Relaxed structures: Fd-3m MgAl2O4(110) on Pnma Sb2S3(100)

2 cells of MgAl2O4(110) on 2 of Sb2S3(100), with [001] along [010]; the film is strained by −1.6% and −4.8% in the plane and +2.6% along its normal. The learned potential PET-MAD placed the film on the substrate, for up to three pairs of terminations. DFT then relaxed up to 6 Å on each side of the interface, with the rest of the substrate held and the rest of the film rigid, and the same atoms of each slab alone.

The interface (56 Al, 28 Mg, 112 O, 48 S and 32 Sb atoms), relaxed in r2SCAN+rVV10:
276
Lattice="7.6777 0 0 0 11.2201 0 0 0 57.6" pbc="T T F"
S 0.951 2.081 6.961
S 4.79 2.081 6.961
Sb 2.872 0.428 7.65
Sb 6.71 0.428 7.65
S 2.871 4.945 7.702
S 6.71 4.945 7.702
S 0.956 9.772 8.777
S 4.794 9.772 8.777
Sb 0.952 3.829 8.889
Sb 4.791 3.829 8.889
Sb 2.875 7.598 9.638
Sb 6.714 7.598 9.638
S 2.875 1.307 9.921
S 6.713 1.307 9.921
S 0.954 6.249 10.672
S 4.793 6.249 10.672
Sb 0.949 10.801 11.013
Sb 4.788 10.801 11.013
S 2.873 9.023 11.689
S 6.712 9.023 11.689
S 0.96 3.47 12.691
S 4.799 3.47 12.691
Sb 2.879 5.224 13.344
Sb 6.718 5.224 13.344
S 2.879 0.681 13.615
S 6.718 0.681 13.615
S 0.96 6.979 14.464
S 4.799 6.979 14.464
Sb 0.96 1.948 14.709
Sb 4.799 1.948 14.709
Sb 2.879 9.272 15.364
Sb 6.718 9.272 15.364
S 2.879 4.241 15.609
S 6.718 4.241 15.609
S 0.96 10.539 16.458
S 4.799 10.539 16.458
Sb 0.96 5.997 16.73
Sb 4.799 5.997 16.73
S 2.879 7.751 17.382
S 6.718 7.751 17.382
S 0.96 2.14 18.413
S 4.799 2.14 18.413
Sb 2.879 0.387 19.065
Sb 6.718 0.387 19.065
S 2.879 4.929 19.337
S 6.718 4.929 19.337
S 0.96 9.851 20.186
S 4.799 9.851 20.186
Sb 0.96 3.662 20.43
Sb 4.799 3.662 20.43
Sb 2.879 7.558 21.086
Sb 6.718 7.558 21.086
S 2.879 1.369 21.331
S 6.718 1.369 21.331
S 0.96 6.291 22.179
S 4.799 6.291 22.179
Sb 0.96 10.834 22.451
Sb 4.799 10.834 22.451
S 2.879 9.08 23.104
S 6.718 9.08 23.104
S 4.763 3.556 24.026
S 1.024 3.55 24.074
Sb 2.908 5.272 24.805
Sb 6.838 5.452 24.909
S 2.827 0.6 25.034
S 6.744 0.683 25.075
Sb 4.933 2.152 26.027
Sb 0.916 2.057 26.071
S 4.871 6.978 26.079
S 0.941 6.825 26.255
Sb 2.721 9.943 26.762
S 6.702 4.052 26.944
S 2.928 4.136 27.007
Sb 6.787 9.576 27.947
S 4.532 10.973 28.063
Sb 4.844 5.832 28.2
S 1.12 11.039 28.233
Sb 1.145 5.6 28.454
S 6.76 7.178 29.243
S 2.924 7.25 29.211
O 6.446 10.075 29.866
O 6.343 3.428 30.151
Al 4.699 10.114 30.328
O 2.989 4.186 30.382
Al 4.79 4.094 30.496
O 2.916 10.03 30.453
Mg 6.008 1.73 31.469
Mg 7.575 4.276 31.477
Mg 7.617 9.957 31.49
O 4.725 0.16 31.593
O 4.768 5.556 31.566
Al 2.807 5.657 31.615
O 1.027 5.811 31.619
Mg 5.836 7.169 31.582
O 4.739 8.751 31.574
O 0.995 0.261 31.733
O 1.018 8.437 31.706
Al 2.777 8.654 31.664
Al 2.749 0.049 31.789
O 1.016 2.82 31.791
Al 2.733 3.039 31.873
O 4.571 2.976 31.886
O 2.878 7.139 32.711
O 2.783 1.505 32.89
O 2.958 4.441 33.012
Al 0.927 7.121 32.962
O 3.01 9.939 33.003
Al 0.895 1.518 33.058
Al 4.833 9.962 33.14
Al 4.791 4.334 33.206
O 6.65 9.954 33.238
O 6.738 1.543 33.274
O 6.628 4.337 33.253
O 6.762 7.139 33.251
Al 6.723 0.141 34.548
Mg 3.794 1.531 34.544
Al 6.73 5.751 34.543
O 0.91 5.933 34.525
Mg 3.737 7.153 34.498
O 0.921 8.358 34.538
Al 6.739 8.543 34.54
O 4.864 8.698 34.546
O 0.894 0.304 34.568
O 0.902 2.759 34.575
Al 6.724 2.934 34.555
O 4.845 3.108 34.61
Mg 1.904 4.346 34.609
O 4.856 5.605 34.567
Mg 1.923 9.949 34.59
O 4.861 11.187 34.564
O 6.791 1.537 35.83
O 6.656 4.343 35.83
O 6.791 7.147 35.83
O 6.656 9.953 35.83
Al 0.965 1.537 36.018
Al 4.804 4.342 36.018
Al 0.965 7.147 36.018
Al 4.804 9.952 36.018
O 2.817 1.537 36.205
O 2.952 4.342 36.205
O 2.817 7.148 36.205
O 2.952 9.952 36.205
Al 2.884 0.134 37.48
O 1.019 0.3 37.48
Mg 5.812 1.539 37.481
O 1.021 2.772 37.48
Al 2.884 2.94 37.48
O 4.748 3.108 37.481
Mg 7.635 4.341 37.48
O 4.75 5.579 37.48
Al 2.884 5.745 37.48
O 1.019 5.91 37.48
Mg 5.812 7.149 37.481
O 1.021 8.382 37.48
Al 2.884 8.55 37.48
O 4.748 8.718 37.481
Mg 7.635 9.951 37.48
O 4.75 11.19 37.48
O 2.817 1.538 38.756
O 2.952 4.342 38.756
O 2.817 7.148 38.756
O 2.952 9.952 38.756
Al 0.965 1.537 38.943
Al 4.804 4.342 38.944
Al 0.965 7.147 38.943
Al 4.804 9.952 38.944
O 6.791 1.537 39.13
O 6.656 4.343 39.13
O 6.791 7.147 39.13
O 6.656 9.953 39.13
Al 6.723 0.135 40.406
O 0.909 0.303 40.406
Mg 3.796 1.536 40.406
O 0.911 2.774 40.405
Al 6.723 2.939 40.406
O 4.858 3.105 40.405
Mg 1.973 4.344 40.406
O 4.86 5.577 40.405
Al 6.723 5.745 40.406
O 0.909 5.913 40.406
Mg 3.796 7.146 40.406
O 0.911 8.384 40.405
Al 6.723 8.55 40.406
O 4.858 8.715 40.405
Mg 1.973 9.954 40.406
O 4.86 11.187 40.405
O 6.791 1.537 41.681
O 6.656 4.343 41.681
O 6.791 7.147 41.681
O 6.656 9.953 41.681
Al 0.965 1.537 41.869
Al 4.804 4.342 41.868
Al 0.965 7.147 41.869
Al 4.804 9.952 41.868
O 2.817 1.537 42.056
O 2.952 4.342 42.056
O 2.817 7.148 42.056
O 2.952 9.952 42.056
Al 2.884 0.134 43.331
O 1.019 0.3 43.331
Mg 5.812 1.539 43.331
O 1.021 2.772 43.331
Al 2.884 2.94 43.331
O 4.748 3.108 43.331
Mg 7.635 4.341 43.331
O 4.75 5.579 43.331
Al 2.884 5.745 43.331
O 1.019 5.91 43.331
Mg 5.812 7.149 43.331
O 1.021 8.382 43.331
Al 2.884 8.55 43.331
O 4.748 8.718 43.331
Mg 7.635 9.951 43.331
O 4.75 11.19 43.331
O 2.817 1.538 44.606
O 2.952 4.342 44.606
O 2.817 7.148 44.606
O 2.952 9.952 44.606
Al 0.965 1.537 44.794
Al 4.804 4.342 44.794
Al 0.965 7.147 44.794
Al 4.804 9.952 44.794
O 6.791 1.537 44.981
O 6.656 4.343 44.981
O 6.791 7.147 44.981
O 6.656 9.953 44.981
O 4.847 0 46.175
O 0.912 0.322 46.241
O 4.854 3.095 46.229
Mg 1.892 4.333 46.204
O 4.847 5.61 46.175
O 0.912 5.932 46.241
O 4.854 8.705 46.229
Mg 1.892 9.943 46.204
Al 6.744 0.144 46.264
Mg 3.749 1.555 46.298
O 0.889 2.753 46.273
Al 6.72 2.925 46.281
Al 6.744 5.754 46.264
Mg 3.749 7.165 46.298
O 0.889 8.363 46.273
Al 6.72 8.535 46.281
Al 4.793 4.399 47.532
Al 4.793 10.009 47.532
O 6.738 1.532 47.575
O 6.612 4.331 47.569
O 6.738 7.142 47.575
O 6.612 9.941 47.569
Al 0.906 1.569 47.817
O 2.986 4.2 47.781
Al 0.906 7.179 47.817
O 2.986 9.81 47.781
O 2.814 1.55 48.013
O 2.814 7.16 48.013
O 4.59 5.587 48.916
O 4.59 11.197 48.916
O 1.014 0.211 49.008
Al 2.741 5.592 48.971
O 1.014 5.822 49.008
Al 2.741 11.202 48.971
O 1.026 2.81 49.198
Al 2.805 2.998 49.16
O 1.026 8.42 49.198
Al 2.805 8.608 49.16
Mg 5.978 1.244 49.389
Mg 7.597 4.353 49.401
Mg 5.978 6.855 49.389
Mg 7.597 9.963 49.401
O 4.723 2.83 49.526
O 4.723 8.44 49.526
Al 4.782 4.427 50.312
Al 4.782 10.037 50.312
O 2.99 4.426 50.403
O 2.99 10.036 50.403
O 6.305 5.127 50.676
O 6.305 10.737 50.676

The strained slab of Fd-3m MgAl2O4(110) alone (56 Al, 28 Mg and 112 O atoms), relaxed in r2SCAN+rVV10:
196
Lattice="7.6777 0 0 0 11.2201 0 0 0 33.6" pbc="T T F"
O 6.299 5.122 6.512
O 6.299 10.732 6.512
O 2.99 4.425 6.793
O 2.99 10.035 6.793
Al 4.778 4.43 6.884
Al 4.778 10.04 6.884
O 4.724 2.834 7.685
O 4.724 8.444 7.685
Mg 5.983 1.24 7.8
Mg 7.594 4.348 7.782
Mg 5.983 6.849 7.8
Mg 7.593 9.958 7.782
O 1.024 2.811 8.002
Al 2.802 2.996 8.037
O 1.024 8.421 8.001
Al 2.802 8.606 8.037
O 1.007 0.208 8.182
Al 2.734 5.589 8.22
O 1.007 5.818 8.182
Al 2.734 11.199 8.22
O 4.591 5.585 8.282
O 4.591 11.196 8.282
O 2.81 1.543 9.184
O 2.811 7.153 9.184
Al 0.902 1.565 9.379
O 2.981 4.202 9.415
Al 0.903 7.175 9.379
O 2.981 9.812 9.415
O 6.735 1.526 9.625
O 6.611 4.327 9.629
O 6.736 7.136 9.625
O 6.611 9.937 9.629
Al 4.789 4.396 9.663
Al 4.789 10.006 9.663
Al 6.74 0.14 10.937
Mg 3.744 1.552 10.903
O 0.888 2.751 10.925
Al 6.717 2.922 10.92
Al 6.74 5.75 10.937
Mg 3.744 7.162 10.903
O 0.888 8.36 10.925
Al 6.717 8.532 10.92
O 0.91 0.317 10.955
O 4.852 3.093 10.97
Mg 1.893 4.328 10.998
O 4.843 5.606 11.022
O 0.91 5.927 10.955
O 4.852 8.703 10.97
Mg 1.893 9.938 10.998
O 4.843 11.216 11.022
O 6.786 1.534 12.225
O 6.651 4.34 12.224
O 6.786 7.144 12.225
O 6.651 9.95 12.224
Al 0.96 1.534 12.412
Al 4.799 4.339 12.412
Al 0.96 7.144 12.412
Al 4.799 9.949 12.412
O 2.813 1.534 12.599
O 2.947 4.339 12.599
O 2.813 7.144 12.599
O 2.947 9.949 12.599
Al 2.88 0.131 13.875
O 1.014 0.297 13.874
Mg 5.807 1.536 13.875
O 1.017 2.769 13.874
Al 2.88 2.937 13.874
O 4.744 3.104 13.875
Mg 7.63 4.338 13.875
O 4.745 5.576 13.874
Al 2.88 5.741 13.875
O 1.014 5.907 13.874
Mg 5.807 7.146 13.875
O 1.017 8.379 13.874
Al 2.88 8.547 13.874
O 4.744 8.715 13.875
Mg 7.63 9.948 13.875
O 4.745 11.186 13.874
O 2.812 1.535 15.15
O 2.947 4.339 15.15
O 2.812 7.145 15.15
O 2.947 9.949 15.15
Al 0.961 1.534 15.337
Al 4.799 4.339 15.338
Al 0.961 7.144 15.337
Al 4.799 9.949 15.338
O 6.786 1.534 15.524
O 6.652 4.339 15.525
O 6.786 7.144 15.524
O 6.652 9.949 15.525
Al 6.719 0.132 16.8
O 0.905 0.299 16.8
Mg 3.791 1.532 16.8
O 0.907 2.771 16.8
Al 6.718 2.936 16.8
O 4.853 3.102 16.799
Mg 1.968 4.34 16.8
O 4.855 5.574 16.8
Al 6.719 5.742 16.8
O 0.905 5.91 16.8
Mg 3.791 7.143 16.8
O 0.907 8.381 16.8
Al 6.718 8.546 16.8
O 4.853 8.712 16.799
Mg 1.968 9.951 16.8
O 4.855 11.184 16.8
O 6.786 1.534 18.075
O 6.651 4.34 18.075
O 6.786 7.144 18.075
O 6.651 9.95 18.075
Al 0.96 1.534 18.263
Al 4.799 4.339 18.263
Al 0.96 7.144 18.263
Al 4.799 9.949 18.263
O 2.947 4.339 18.45
O 2.947 9.949 18.45
O 2.813 1.534 18.45
O 2.813 7.144 18.45
Al 2.88 0.131 19.726
O 1.014 0.297 19.725
Mg 5.807 1.536 19.726
O 1.017 2.769 19.725
Al 2.88 2.937 19.725
O 4.744 3.104 19.726
Mg 7.63 4.338 19.726
O 4.745 5.576 19.725
Al 2.88 5.741 19.726
O 1.014 5.907 19.725
Mg 5.807 7.146 19.726
O 1.017 8.379 19.725
Al 2.88 8.547 19.725
O 4.744 8.715 19.726
Mg 7.63 9.948 19.726
O 4.745 11.186 19.725
O 2.812 1.535 21.001
O 2.947 4.339 21.001
O 2.812 7.145 21.001
O 2.947 9.949 21.001
Al 0.961 1.534 21.188
Al 4.799 4.339 21.189
Al 0.961 7.144 21.188
Al 4.799 9.949 21.189
O 6.786 1.534 21.375
O 6.652 4.339 21.376
O 6.786 7.144 21.375
O 6.652 9.949 21.376
O 0.907 0.319 22.635
O 4.85 3.092 22.624
Mg 1.887 4.329 22.598
O 4.843 5.606 22.569
O 0.907 5.929 22.635
O 4.85 8.702 22.624
Mg 1.887 9.939 22.598
O 4.843 11.216 22.569
Al 6.739 0.141 22.659
Mg 3.744 1.551 22.693
O 0.884 2.75 22.668
Al 6.715 2.921 22.676
Al 6.739 5.751 22.659
Mg 3.744 7.161 22.693
O 0.884 8.36 22.668
Al 6.715 8.531 22.676
Al 4.789 4.395 23.926
Al 4.789 10.005 23.926
O 6.733 1.529 23.969
O 6.607 4.327 23.963
O 6.733 7.139 23.969
O 6.607 9.938 23.963
Al 0.901 1.566 24.211
O 2.981 4.197 24.175
Al 0.901 7.176 24.211
O 2.981 9.807 24.175
O 2.809 1.547 24.407
O 2.809 7.157 24.407
O 4.585 5.584 25.311
O 4.585 11.194 25.311
O 1.009 0.208 25.402
Al 2.736 5.589 25.365
O 1.009 5.818 25.402
Al 2.736 11.199 25.365
O 1.021 2.807 25.593
Al 2.801 2.995 25.554
O 1.021 8.417 25.593
Al 2.801 8.605 25.554
Mg 5.973 1.241 25.783
Mg 7.592 4.35 25.796
Mg 5.973 6.851 25.783
Mg 7.592 9.96 25.796
O 4.719 2.826 25.921
O 4.719 8.437 25.921
Al 4.777 4.424 26.707
Al 4.777 10.034 26.707
O 2.985 4.422 26.797
O 2.985 10.033 26.797
O 6.3 5.123 27.07
O 6.3 10.733 27.07
